Relaxed structures: amorphous Ge9S50Se41

A learned potential made each cell by melting and quenching, and DFT then relaxed it at 0 K.

A cell of the glass, with its volume free (Ge9S50Se41), relaxed in r2SCAN+rVV10:
100
Lattice="14.2336 0 0 0 14.2336 0 0 0 14.2336" pbc="T T T"
S 8.258 7.899 0.009
Se 4.294 7.952 0.313
S 11.442 1.933 0.612
Se 4.926 2.599 0.572
Ge 4.266 10.331 0.554
Ge 9.712 13.24 0.626
Se 3.025 3.928 1.064
Ge 6.401 8.345 1.305
Se 9.95 9.929 1.489
S 6.222 10.584 1.597
Se 2.251 11.022 1.623
S 6.536 3.56 1.764
S 9.755 5.794 2.112
S 13.408 7.319 2.284
Se 1.183 6.391 2.359
Se 4.168 0.225 2.64
S 0.808 1.339 2.554
S 11.061 11.365 2.747
S 13.515 9.27 2.833
S 9.684 12.889 2.854
Se 14.198 13.629 3.152
Se 12.188 3.458 3.349
Se 6.735 7.085 3.306
S 8.968 7.21 3.336
Se 9.919 3.905 3.353
Se 2.659 1.65 3.733
S 6.285 3.086 3.717
Se 3.863 12.543 4.013
Se 7.124 1.018 4.14
S 3.451 9.245 4.431
Se 1.591 6.183 4.69
Se 3.763 7.108 4.705
S 13.312 9.201 4.894
Se 12.669 13.969 4.894
Se 9.287 1.252 5.002
Se 5.962 12.141 4.977
Se 11.399 8.135 5.132
Se 12.848 4.601 5.362
S 9.877 9.571 5.881
S 0.268 3.395 6.139
Se 4.037 4.037 6.242
S 7.667 4.794 6.182
Se 3.454 10.238 6.444
Se 14.134 0.019 6.727
S 1.469 11.035 6.702
Se 5.98 13.521 6.88
Se 6.141 3.376 7.066
S 9.119 1.596 7.242
S 13.696 2.035 7.463
S 8.685 5.616 7.718
S 0.353 9.581 7.8
S 2.406 7.166 7.919
S 10.66 0.512 7.964
Se 13.058 6.7 7.97
Se 9.623 8.919 7.979
S 7.922 7.533 8.078
Ge 3.327 5.152 8.235
S 13.011 10.713 8.357
S 4.682 12.621 8.428
Se 10.125 12.609 8.361
S 2.97 13.794 8.399
S 3.635 1.436 8.722
Ge 0.793 6.341 9.225
S 1.627 4.267 9.427
Se 5.319 5.436 9.478
Se 11.72 5.594 9.561
S 6.041 9.373 10.168
S 7.321 12.702 10.183
S 6.981 0.526 10.313
S 9.443 3.425 10.289
Ge 13.673 11.429 10.413
S 9.315 12.505 10.428
S 1.652 11.148 10.541
S 4.153 8.745 10.619
S 13.13 13.608 10.765
Se 3.771 1.959 10.897
S 0.703 0.248 11.127
Se 4.31 6.615 11.23
S 0.481 7.291 11.246
S 11.371 8.946 11.182
Se 10.421 1.7 11.301
Ge 12.505 6.976 11.333
Se 7.586 3.709 11.406
Se 5.281 0.402 11.759
S 7.14 9.754 11.823
S 12.566 10.33 12.078
S 7.657 7.745 12.34
Ge 2.054 11.723 12.665
S 4.281 11.516 12.887
S 0.324 3.673 13.116
S 11.836 5.674 13.072
Se 2.291 4.663 13.163
Se 1.319 13.952 13.189
Ge 9.645 2.189 13.523
Se 8.552 4.312 13.476
S 9.706 11.215 13.897
S 1.11 10.264 14.095
Se 11.795 14.109 14.103
Se 8.039 0.517 14.171
S 13.441 5.084 14.16

A cell of the glass, with its volume free (Ge9S50Se41), relaxed in r2SCAN+rVV10:
100
Lattice="14.2635 0 0 0 14.2635 0 0 0 14.2635" pbc="T T T"
S 8.045 0.592 0.335
S 6.959 2.325 0.296
S 11.731 9.702 0.305
Ge 2.848 10.552 0.254
Se 10.083 8.218 0.595
Se 4.85 11.774 0.733
S 3.27 8.451 0.897
Se 8.124 9.463 0.911
S 5.942 6.294 1.017
Se 0.6 0.68 1.112
S 0.9 11.205 1.165
S 0.399 6.967 1.381
Se 4.065 13.865 1.449
Se 3.284 3.223 1.535
Ge 12.566 0.577 1.619
S 11.647 10.895 1.938
S 1.25 3.824 2.198
Se 7.695 5.523 2.155
S 11.819 2.582 2.275
S 1.307 5.765 2.787
S 12.18 13.749 3.543
Se 8.376 7.241 3.577
S 4.452 13.743 3.632
Se 5.473 9.516 3.7
Se 12.784 10.067 3.671
S 12.568 6.715 4.22
S 8.475 1.159 4.299
Ge 11.886 1.566 4.285
S 4.837 5.939 4.39
Se 8.787 11.818 4.366
Se 2.167 11.351 4.61
Ge 6.324 7.567 4.747
S 2.768 13.486 4.725
Se 11.223 5.12 4.792
Se 11.368 8.595 4.763
S 3.213 2.602 4.908
Se 7.556 13.665 5.209
S 5.248 2.438 5.267
S 13.686 2.282 5.432
Ge 4.101 10.27 5.492
S 1.616 8.128 5.618
Se 10.026 1.913 5.69
Ge 5.583 4.542 5.974
S 9.676 10.854 6.102
S 7.815 4.537 6.157
S 3.389 8.459 6.601
S 11.38 11.979 6.55
S 2.334 2.785 6.744
S 5.646 11.386 6.666
S 0.144 8.944 6.766
S 13.621 0.844 6.855
S 6.8 8.01 6.908
S 11.368 5.078 7.021
S 2.429 4.775 7.174
Ge 8.015 6.23 7.574
Se 10.324 6.906 7.685
Se 4.471 5.031 8.053
S 4.834 0.132 8.332
Se 14.141 7.486 8.421
Se 12.406 1.944 8.479
Ge 4.659 12.158 8.521
S 1.694 13.575 8.477
Se 11.248 12.439 8.669
S 2.474 11.713 8.889
S 9.001 2.493 9.408
Se 6.852 3.269 9.422
Se 8.417 9 9.529
S 12.888 11.093 9.478
Se 3.07 0.614 9.602
S 8.787 0.5 9.652
S 3.059 8.368 9.735
Se 7.893 11.275 9.714
Se 7.307 5.504 9.805
S 12.7 0.756 10.187
S 0.677 3.399 10.166
Se 0.874 8.67 10.173
Se 5.671 11.265 10.49
Se 11.778 4.515 10.776
S 13.903 5.007 11.002
S 11.604 8.381 11.036
Se 3.045 5.429 11.087
S 12.32 10.32 11.257
Se 0.271 1.698 11.424
Se 4.007 7.61 11.523
S 9.39 14.133 11.505
Se 9.481 8.499 11.588
Se 4.332 3.769 12.079
S 2.5 10.734 12.304
Se 2.178 12.931 12.363
Se 11.392 3.179 12.699
Se 7.634 13.645 12.809
S 12.905 13.199 12.924
Se 7.822 3.663 13.029
Se 6.727 9.097 13.327
S 6.57 6.851 13.443
Se 2.941 2.594 13.548
Se 9.859 4.464 13.89
Ge 0.552 12.959 14.102
S 1.819 7.339 14.211
S 11.439 13.781 14.241

A cell of the glass, with its volume free (Ge9S50Se41), relaxed in r2SCAN+rVV10:
100
Lattice="14.2108 0 0 0 14.2108 0 0 0 14.2108" pbc="T T T"
Ge 12.141 11.361 0.219
S 5.468 1.46 0.401
S 0.317 4.758 0.442
S 14.095 10.318 0.43
Se 9.157 4.793 0.74
S 2.308 13.723 1.145
S 10.673 3.252 1.176
Se 7.4 9.112 1.724
S 5.452 12.09 1.674
Ge 3.727 1.142 1.767
S 11.615 12.293 2.2
Se 2.669 3.223 2.366
S 8.708 10.731 2.398
Ge 0.155 10.706 2.606
Se 6.704 3.465 2.833
Se 11.769 8.341 2.762
S 13.485 12.756 2.921
S 8.215 0.045 2.99
S 2.33 10.792 3.137
Ge 7.179 12.278 3.077
S 4.569 0.296 3.658
S 13.651 8.959 3.801
Ge 6.548 1.329 3.851
S 13.428 2.349 3.984
S 4.78 6.99 4.084
S 11.741 1.313 4.166
Se 10.204 7.911 4.419
S 3.204 3.251 4.512
Se 10.938 4.612 4.472
S 2.843 7.221 4.471
S 2.245 12.298 4.528
Se 7.423 4.823 4.635
S 10.328 2.643 5.126
Se 6.321 11.896 5.27
Se 2.137 1.537 5.424
Se 9.117 9.854 5.384
Se 5.551 5.597 5.726
S 0.191 2.432 5.852
S 12.6 5.056 5.891
Se 2.904 8.892 6.012
S 6.707 1.542 6.05
Se 0.882 11.475 6.121
S 13.462 12.982 6.166
Se 9.752 13.615 6.475
Ge 7.368 13.662 6.513
S 12.478 8.242 6.864
Se 11.785 6.246 7.548
Se 9.135 9.524 7.669
Se 1.874 7.952 7.874
S 13.811 14.074 7.862
Se 3.545 3.333 8.093
Se 13.994 9.048 8.207
Se 5.969 10.124 8.168
Se 3.938 11.159 8.311
S 10.726 10.935 8.55
Se 4.544 13.567 8.506
S 6.689 13.438 8.663
S 0.434 4.481 8.834
S 7.66 5.943 8.843
Se 9.926 14.086 8.791
S 6.756 4.077 9.075
S 9.658 2.027 9.168
S 1.697 2.894 9.178
S 11.526 2.882 9.223
Se 13.326 12.734 9.519
Se 1.331 11.725 9.6
Se 4.752 4.347 9.958
S 9.313 5.974 9.997
Se 0.788 6.073 10.297
S 11.161 9.905 10.262
Se 6.544 9.474 10.381
Se 12.641 1.711 10.758
Se 4.97 7.801 10.835
Se 6.729 1.391 11.232
S 8.604 12.415 11.637
S 3.16 1.358 11.693
S 13.243 5.966 11.747
S 1.517 11.203 11.734
S 1.593 9.159 11.802
Se 9.026 7.216 11.91
Ge 10.498 11.224 11.976
S 1.575 0.147 12.104
S 4.872 12.464 12.442
S 6.58 4.875 12.491
Se 3.62 8.719 12.538
Ge 5.034 0.485 12.64
S 12.093 12.69 12.632
S 12.534 2.606 12.732
Se 7.692 2.97 12.692
S 3.224 5.322 12.937
Se 1.875 3.66 13.43
Se 10.386 6.298 13.511
S 14.099 6.419 13.53
Se 6.984 9.513 13.623
S 8.304 13.032 13.576
S 10.566 9.918 13.779
Se 10.815 1.657 13.9
Ge 6.416 11.806 13.911
Se 0.789 0.558 14.146
Se 5.101 5.227 14.102

A cell of the glass, with its volume free (Ge9S50Se41), relaxed in r2SCAN+rVV10:
100
Lattice="14.216 0 0 0 14.216 0 0 0 14.216" pbc="T T T"
S 2.459 11.722 0.094
S 13.14 10.354 0.187
S 8.32 11.026 0.368
Se 13.631 14.002 0.438
S 9.657 8.076 0.52
Se 2.665 7.753 0.646
Se 11.397 13.176 0.621
S 7.966 6.867 0.847
S 4.729 7.024 1.133
S 5.184 10.308 1.098
Se 13.065 6.824 1.347
Se 13.345 3.094 1.478
Ge 5.832 0.643 1.601
S 8.611 5.112 1.617
Se 2.625 0.946 1.663
S 9.387 9.71 1.653
S 7.975 1.289 1.785
S 11.369 2.077 1.916
S 4.35 2.266 2.086
Se 2.304 11.332 2.296
S 5.793 9.784 2.895
Se 5.174 7.498 3.16
S 5.488 13.335 3.208
Ge 3.251 13.38 3.156
Se 12.189 6.416 3.515
S 1.778 5.57 3.627
S 13.921 9.468 3.551
Se 11.211 12.206 3.657
S 13.23 12.86 3.848
Se 8.659 5.113 3.857
Ge 11.633 1.759 4.091
Se 11.913 8.69 4.065
Se 1.479 3.336 4.291
S 7.066 3.652 4.454
S 13.315 0.503 4.81
S 9.605 1.158 4.824
Se 8.552 8.65 4.76
S 8.629 10.924 5.038
Se 5.198 4.517 5.121
S 12.179 3.607 5.232
S 2.43 13.959 5.159
Se 2.424 6.653 5.349
Se 2.854 10.232 5.298
Ge 0.607 9.453 5.6
S 10.399 11.485 5.786
S 5.706 8.25 6.294
S 7.257 13.634 6.275
Se 1.035 3.456 6.518
S 0.608 7.373 6.451
S 7.783 7.927 6.648
Ge 2.633 12.224 6.571
S 13.569 10.932 6.749
S 10.182 0.993 6.794
Se 6.135 11.649 6.904
Ge 10.937 3.085 7.021
S 6.447 0.984 7.109
Se 9.249 4.758 7.248
S 5.855 4.808 7.319
S 2.947 2.628 7.464
S 10.725 6.261 7.943
Se 0.813 11.899 8.079
Se 4.781 8.115 8.223
Se 4.393 12.455 8.166
Se 4.242 5.691 8.377
Se 1.92 1.261 8.831
S 12.227 3.089 8.845
Se 9.414 9.798 8.871
S 7.197 1.028 9.114
Ge 11.382 4.999 9.671
S 1.125 8.176 9.729
S 13.562 9.016 9.667
Se 10.71 0.063 9.984
Se 5.292 1.571 10.087
Se 7.475 6.949 10.294
S 10.747 10.825 10.285
S 7.889 9.076 10.371
Se 1.607 4.386 10.58
S 9.621 4.292 10.89
S 12.998 5.927 10.885
S 9.737 12.515 10.878
Se 2.401 2.204 10.962
Se 6.184 3.639 10.998
S 0.015 13.99 11.062
Se 12.215 7.934 11.213
Se 3.869 7.678 11.352
S 2.043 8.851 11.54
S 0.171 11.997 11.495
Se 12.28 0.567 11.67
S 8.889 5.96 11.788
Ge 3.087 5.504 12.111
Se 7.628 0.139 12.848
Se 4.891 4.094 12.859
Se 12.886 3.927 13.617
S 11.591 11.38 13.555
Se 5.379 14.197 13.553
Ge 0.328 11.996 13.756
Se 8.145 2.121 13.943
S 6.758 9.953 13.939
Se 1.675 5.804 14.022
S 11.771 5.829 14.152

A cell of the glass, with its volume free (Ge9S50Se41), relaxed in r2SCAN+rVV10:
100
Lattice="14.2761 0 0 0 14.2761 0 0 0 14.2761" pbc="T T T"
S 5.669 3.187 0.013
S 10.401 0.786 0.064
Se 1.995 8.918 0.092
Ge 10.548 12.861 0.386
Ge 0.769 1.872 0.897
S 7.424 13.985 0.881
S 7.767 8.027 1.041
S 2.673 13.376 0.979
Se 12.585 6.217 1.231
S 8.513 12.298 1.21
Se 4.598 4.627 1.327
Se 12.265 11.845 1.699
S 2.38 0.836 2.071
Se 0.458 6.292 2.225
Se 1.031 8.52 2.322
S 2.629 11.872 2.341
Se 13.891 3.085 2.598
Se 4.747 11.253 2.615
Se 7.635 1.013 2.707
S 11.254 6.774 2.889
Se 11.395 8.995 2.917
Se 7.654 9.309 2.876
Se 5.33 1.18 3.09
S 12.966 13.331 3.165
Se 7.483 4.568 3.307
S 10.759 1.366 3.487
S 13.018 9.566 4.269
S 0.475 1.897 4.359
S 8.368 7.881 4.384
Se 3.563 8.569 4.466
Se 6.73 6.389 4.558
Se 11.336 13.714 4.566
S 2.416 5.327 4.716
S 7.628 12.295 4.68
Ge 5.37 12.364 4.66
Se 4.121 3.919 4.847
S 4.747 0.195 5.003
Se 10.364 2.911 4.951
Se 7.973 3.023 5.005
S 13.154 5.624 5.732
S 2.556 7.052 5.77
Se 5.339 9.292 5.859
Se 13.334 2.241 5.962
Se 0.931 12.238 5.985
Se 11.861 10.271 6.108
S 4.569 11.266 6.447
S 9.691 5.578 6.454
Se 11.598 6.754 6.781
Se 7.978 12.71 6.815
S 3.853 2.976 6.856
S 13.982 4.15 6.896
S 1.183 13.991 7.215
Se 8.376 0.702 7.33
Ge 13.811 10.811 7.374
S 8.917 8.605 7.8
Se 5.781 3.364 7.888
S 0.595 8.9 7.973
S 8.924 5.222 8.264
S 2.977 13.539 8.298
S 6.619 1.452 8.537
Se 7.651 7.107 8.696
Se 4.165 9.017 8.973
Se 1.866 5.1 9.235
Se 10.417 9.485 9.202
Se 11.154 3.303 9.313
S 3.204 0.886 9.4
Se 13.083 11.838 9.39
Se 9.46 11.598 9.519
S 5.947 10.127 9.613
S 5.545 12.158 9.669
S 12.71 1.796 9.837
Ge 0.912 9.353 10.143
Se 13.076 6.598 10.175
S 0.733 11.57 10.444
S 0.12 4.902 10.585
S 3.43 5.364 10.784
S 2.942 8.661 10.812
S 11.782 0.347 10.937
S 4.196 3.512 11.091
Se 1.868 0.56 11.301
S 7.52 4.403 11.332
S 13.694 8.293 11.462
Ge 10.605 3.911 11.564
Se 10.185 6.253 11.764
Ge 8.99 11.607 11.846
Se 5.748 12.737 11.78
S 7.805 13.527 11.885
S 8.668 2.895 12.146
Se 7.835 9.616 12.415
Ge 2.942 2.299 12.51
S 8.059 5.971 12.487
S 11.017 11.731 12.778
Ge 12.154 1.178 13.008
S 12.285 3.4 12.954
S 2.298 6.941 13.632
Se 14.117 0.13 13.842
S 4.621 1.491 13.805
S 1.55 3.483 13.811
S 9.143 8.75 14.029
Se 4.435 6.507 14.233

A cell of the glass, with its volume free (Ge9S50Se41), relaxed in r2SCAN+rVV10:
100
Lattice="14.2388 0 0 0 14.2388 0 0 0 14.2388" pbc="T T T"
Se 13.641 2.172 0.01
S 7.247 0.074 0.121
S 10.797 9.573 0.093
Ge 2.419 12.818 0.112
S 13.843 4.331 0.372
Se 5.717 6.168 0.393
S 3.825 0.065 1.01
Se 10.256 4.978 1.039
Se 3.141 3.803 1.353
Se 13.615 11.418 1.531
S 1.618 11.385 1.64
S 7.45 6.985 1.949
Se 6.792 1.286 2.003
S 6.217 11.705 1.958
S 2.636 7.463 2.175
Se 9.871 12.805 2.174
S 8.804 1.904 2.522
S 13.178 7.469 2.505
Se 8.446 5.197 2.563
Se 8.264 11.361 2.983
Se 0.395 0.977 3.115
S 12.871 2.421 3.136
Ge 2.972 5.413 3.085
S 10.158 8.562 3.244
S 5.282 10.369 3.175
S 11.365 6.947 3.363
Se 9.784 0.327 3.726
Se 13.191 10.949 3.772
S 2.135 8.491 3.919
S 3.724 2.352 4.247
Ge 0.299 7.233 4.298
S 5.381 3.487 4.409
Se 1.1 5.022 4.498
S 4.761 5.45 4.515
S 3.261 12.95 4.683
S 12.546 12.813 4.752
S 12.833 3.122 5.013
Ge 5.07 11.687 5.001
Se 0.08 14.101 5.131
Se 10.11 9.533 5.297
Se 6.891 13.192 5.301
S 7.099 7.626 5.466
S 7.897 9.459 5.625
S 13.315 7.792 6.085
Se 2.708 2.116 6.24
Se 11.922 1.569 6.293
S 9.873 2.58 6.382
S 1.151 10.645 6.531
Ge 3.631 14.197 6.491
S 4.868 10.513 6.913
S 5.81 14.21 6.995
Se 2.77 7.382 7.233
S 8.795 1.14 7.32
S 10.207 6.186 7.302
Ge 0.739 8.614 7.339
S 8.418 5.218 7.433
S 10.122 11.91 7.38
Se 6.844 6.773 7.513
Ge 2.926 11.185 7.785
Se 8.21 11.637 8.153
S 2.61 13.349 8.283
Se 10.594 9.14 9.082
Se 11.748 13.725 9.105
S 10.642 6.934 9.168
Ge 9.955 1.088 9.269
S 3.298 4.72 9.288
Se 6.628 3.037 9.375
Se 1.232 3.577 9.418
S 2.961 6.656 9.363
S 14.103 8.715 9.408
Se 10.821 3.262 9.613
Se 8.436 9.792 9.712
S 14.155 5.239 9.764
S 2.934 10.208 9.809
Se 13.431 0.96 10.071
Se 4.788 1.751 10.18
Se 0.79 10.589 10.154
Se 6.292 5.102 10.519
S 8.675 0.508 11.052
Se 12.076 2.334 11.379
S 8.162 5.253 11.59
S 9.207 12.844 11.56
Se 0.29 6.138 11.766
Se 4.853 12.823 11.806
Se 12.536 11.876 12.188
S 6.447 8.662 12.282
Se 4.567 2.315 12.428
Se 12.052 9.539 12.529
Se 1.034 13.914 12.705
S 8.334 8.261 12.796
S 10.771 12.918 12.938
S 1.35 1.777 13.134
S 7.822 3.844 13.131
S 12.952 5.431 13.143
Se 3.77 11.251 13.181
Ge 5.207 0.253 13.472
S 8.949 10.089 13.692
S 9.63 3.38 13.802
Se 3.281 5.414 13.919
Se 5.208 8.385 14.15
